Relaxed structures: CdS0.1875Se0.8125/InP0.75Sb0.25 on GaSb(110)

Each layer is strained to the substrate's lattice, and an alloy is one quasirandom cell.

Bulk CdS0.1875Se0.8125, strained in its (110) plane (16 Cd, 3 S and 13 Se atoms), relaxed in r2SCAN+rVV10:
32
Lattice="8.6394 0 0 0 12.218 0 0 0 8.5202" pbc="T T T"
Cd 0 0.048 1.124
S 2.136 4.589 1.089
Se 6.5 4.599 1.088
Cd 4.257 6.029 1.075
Cd 0.06 6.097 1.124
Se 2.137 10.699 1.088
Se 6.503 10.697 1.088
Cd 4.321 12.197 1.073
Cd 2.1 3.05 3.137
S 0.015 1.555 3.186
Se 4.306 1.562 3.187
Cd 6.541 2.994 3.191
S 0.009 7.623 3.179
Se 4.313 7.632 3.18
Cd 2.099 9.099 3.195
Cd 6.542 9.086 3.19
Cd 0.006 0.061 5.264
Se 2.137 4.582 5.304
Se 6.502 4.59 5.302
Cd 4.316 6.084 5.317
Cd 0.004 6.153 5.265
Se 2.137 10.701 5.302
Se 6.503 10.699 5.302
Cd 4.315 12.21 5.316
Se 0.015 1.549 7.462
Se 4.304 1.555 7.463
Cd 2.151 3.119 7.517
Cd 6.487 3.063 7.459
Se 0.008 7.619 7.47
Se 4.312 7.624 7.471
Cd 2.152 9.168 7.454
Cd 6.488 9.155 7.46

A superlattice of the two layers (32 Cd, 32 In, 24 P, 6 S, 8 Sb and 26 Se atoms), relaxed in r2SCAN:
128
Lattice="8.6394 0 0 0 12.218 0 0 0 34.0166" pbc="T T T"
Cd 0.016 0.172 0.976
S 2.104 4.44 1.041
Cd 4.245 5.912 1.087
Se 2.086 10.691 1.15
Se 6.561 10.685 1.078
Se 6.53 4.473 1.154
Cd 0.071 6.046 1.179
Cd 4.318 12.116 1.202
Cd 2.097 2.935 3.148
S 0.016 1.452 3.206
Se 4.321 7.522 3.212
Cd 2.096 8.975 3.198
Cd 6.551 8.988 3.156
Se 4.309 1.475 3.315
Cd 6.549 2.878 3.28
S 0.005 7.517 3.271
Se 2.143 4.49 5.312
Se 2.14 10.587 5.314
Se 6.501 10.587 5.298
Cd 0.007 12.166 5.281
Se 6.498 4.507 5.363
Cd 4.315 6.008 5.377
Cd 0.007 6.055 5.357
Cd 4.315 12.094 5.415
Se 0.015 1.444 7.483
Se 4.302 1.461 7.538
Cd 2.147 3.027 7.534
Cd 6.487 2.965 7.511
Se 0.008 7.54 7.539
Se 4.311 7.542 7.531
Cd 2.152 9.088 7.493
Cd 6.486 9.075 7.485
S 2.135 4.493 9.639
Se 6.498 4.508 9.657
Cd 4.254 5.941 9.655
Cd 0.059 6.004 9.7
Se 2.136 10.608 9.657
Se 6.503 10.603 9.651
Cd 4.32 12.1 9.665
Cd 8.639 12.178 9.683
Cd 2.098 2.961 11.696
S 0.016 1.458 11.758
Se 4.303 1.472 11.772
Cd 6.541 2.895 11.753
S 0.01 7.535 11.753
Se 4.309 7.541 11.766
Cd 2.098 9.014 11.773
Cd 6.541 8.994 11.762
Cd 0.003 6.057 13.828
Cd 0.003 12.186 13.84
Se 2.131 4.476 13.875
Se 6.505 4.492 13.859
Cd 4.313 5.976 13.894
Se 2.13 10.596 13.893
Se 6.507 10.596 13.882
Cd 4.315 12.091 13.875
Se 4.321 1.482 16.009
Se 4.326 7.58 16.03
Se 8.628 7.578 16.012
Se 8.635 1.476 16.052
Cd 6.482 3.102 16.119
Cd 2.152 9.17 16.149
Cd 2.155 3.094 16.163
Cd 6.483 9.208 16.168
P 6.471 4.66 18.115
P 2.163 10.748 18.124
P 2.164 4.664 18.167
In 4.32 6.085 18.231
In 8.635 6.059 18.198
P 6.472 10.751 18.176
In 0.009 12.13 18.223
In 4.306 12.153 18.167
In 6.478 2.967 20.039
P 4.291 1.59 20.098
P 0.023 7.789 20.098
P 0.021 1.587 20.156
In 2.153 3.082 20.182
P 4.295 7.779 20.166
In 6.487 9.217 20.239
In 2.153 9.261 20.195
In 4.324 0.021 22.125
In 0.129 6.23 22.103
Sb 6.499 4.638 22.244
In 4.174 6.176 22.162
P 2.135 10.851 22.245
In 8.638 0.139 22.287
P 2.123 4.628 22.252
P 6.506 10.845 22.255
Sb 4.306 1.606 24.418
In 2.038 3.243 24.442
Sb 0.02 7.764 24.422
Sb 4.299 7.768 24.436
In 2.158 9.518 24.438
In 6.481 9.483 24.427
P 0.035 1.595 24.455
In 6.626 3.137 24.573
In 0.019 0.093 26.571
P 2.139 4.647 26.614
P 6.503 4.642 26.638
P 2.136 10.838 26.613
P 6.505 10.831 26.612
In 0.002 6.11 26.684
In 4.319 6.081 26.664
In 4.307 12.2 26.669
P 0.018 1.601 28.634
P 4.298 1.593 28.636
In 6.476 2.97 28.58
P 0.02 7.775 28.628
P 4.3 7.771 28.622
In 2.144 9.239 28.62
In 6.497 9.217 28.645
In 2.156 3.069 28.65
In 4.323 0.03 30.655
In 0.004 0.113 30.729
P 2.141 4.657 30.696
In 0.134 6.245 30.653
In 4.167 6.245 30.673
P 2.144 10.846 30.669
P 6.501 10.835 30.682
Sb 6.48 4.686 30.752
In 2.057 3.167 32.799
In 6.487 9.354 32.764
In 2.155 9.458 32.804
P 0.056 1.572 32.873
In 6.61 3.008 32.947
Sb 4.285 1.517 33.002
Sb 0.045 7.714 32.999
Sb 4.276 7.724 33.01
